Relaxed structures from a DFT study of these cases:
- a 2-atom W cluster on TiN(111), with a full layer of O in the places of the next N
- a single W adatom on TiN(111), with a full layer of O in the places of the next N
- a 3-atom W cluster on TiN(111), with a full layer of O in the places of the next N
- a 4-atom W cluster on TiN(111), with a full layer of O in the places of the next N
- a 5-atom W cluster on TiN(111), with a full layer of O in the places of the next N
- a 6-atom W cluster on TiN(111), with a full layer of O in the places of the next N

They can include metastable forms and reference structures, such as a clean host or a free molecule. Learned potentials proposed many of the starting structures, and made any amorphous part.

A slab (N36O24Ti48W6), relaxed in PBEsol with the first 48 atoms held:
114
Lattice="10.3475 0 0 -5.1737 8.9612 0 0 0 27.7" pbc="T T F"
O 1.725 0 2
O 6.898 0 2
O -0.862 1.494 2
O 4.311 1.494 2
O 1.725 2.987 2
O 6.898 2.987 2
O -0.862 4.481 2
O 4.311 4.481 2
O -3.449 5.974 2
O 1.725 5.974 2
O -0.862 7.468 2
O 4.311 7.468 2
Ti 3.449 0 2.95
Ti 8.623 0 2.95
Ti 0.862 1.494 2.95
Ti 6.036 1.494 2.95
Ti -1.725 2.987 2.95
Ti 3.449 2.987 2.95
Ti 0.862 4.481 2.95
Ti 6.036 4.481 2.95
Ti -1.725 5.974 2.95
Ti 3.449 5.974 2.95
Ti -4.312 7.468 2.95
Ti 0.862 7.468 2.95
N 0 0 4.17
N 5.174 0 4.17
N 2.587 1.494 4.17
N 7.761 1.494 4.17
N 0 2.987 4.17
N 5.174 2.987 4.17
N -2.587 4.481 4.17
N 2.587 4.481 4.17
N 0 5.974 4.17
N 5.174 5.974 4.17
N -2.587 7.468 4.17
N 2.587 7.468 4.17
Ti 1.725 0 5.389
Ti 6.898 0 5.389
Ti -0.862 1.494 5.389
Ti 4.311 1.494 5.389
Ti 1.725 2.987 5.389
Ti 6.898 2.987 5.389
Ti -0.862 4.481 5.389
Ti 4.311 4.481 5.389
Ti -3.449 5.974 5.389
Ti 1.725 5.974 5.389
Ti -0.862 7.468 5.389
Ti 4.311 7.468 5.389
N 3.455 0.003 6.596
N 8.621 0.005 6.607
N 0.861 1.491 6.604
N 6.034 1.496 6.604
N -1.719 2.984 6.596
N 3.447 2.983 6.608
N 0.863 4.474 6.599
N 6.035 4.483 6.603
N -1.722 5.974 6.597
N 3.44 5.974 6.602
N 0.863 7.475 6.599
N 6.035 7.466 6.603
Ti 5.169 0.006 7.827
Ti 2.579 1.476 7.835
Ti 7.753 1.511 7.835
Ti -0.005 2.981 7.827
Ti 5.173 2.999 7.819
Ti -2.582 4.473 7.799
Ti 2.585 4.477 7.819
Ti 0.017 5.974 7.817
Ti 5.15 5.974 7.815
Ti -2.582 7.476 7.799
Ti 2.585 7.472 7.819
Ti 5.173 8.95 7.819
N 1.738 0.025 9.02
N 6.896 0.003 9.033
N -0.864 1.509 9.043
N 4.31 1.479 9.043
N 1.722 2.985 9.033
N 6.912 2.962 9.02
N -0.868 4.469 9.021
N 4.294 4.47 9.028
N -3.446 5.974 9.009
N 1.727 5.974 9.042
N -0.868 7.479 9.021
N 4.294 7.478 9.028
Ti 6.054 4.419 10.125
Ti -4.293 7.53 10.125
Ti 8.608 0.058 10.202
Ti 0.883 1.532 10.246
Ti 6.057 1.455 10.246
Ti 3.434 2.929 10.202
Ti 0.806 4.474 10.222
Ti -1.658 5.974 10.185
Ti 3.436 5.974 10.175
Ti 0.806 7.475 10.222
Ti 8.606 3.008 10.277
Ti -1.741 8.94 10.278
O 5.217 5.974 11.107
O 2.58 1.475 11.242
O 7.754 1.513 11.242
O -0.008 2.99 11.227
O 0.01 5.974 11.224
O -0.008 8.958 11.227
O 2.529 4.413 11.348
O -2.575 4.57 11.334
O -2.575 7.379 11.334
O 2.53 7.535 11.349
O 5.179 3.001 11.404
O 5.179 8.948 11.403
W 6.566 5.975 12.525
W 5.196 3.867 13.225
W 3.061 4.795 13.215
W 3.061 7.153 13.216
W 5.197 8.083 13.224
W 5.189 5.976 14.521
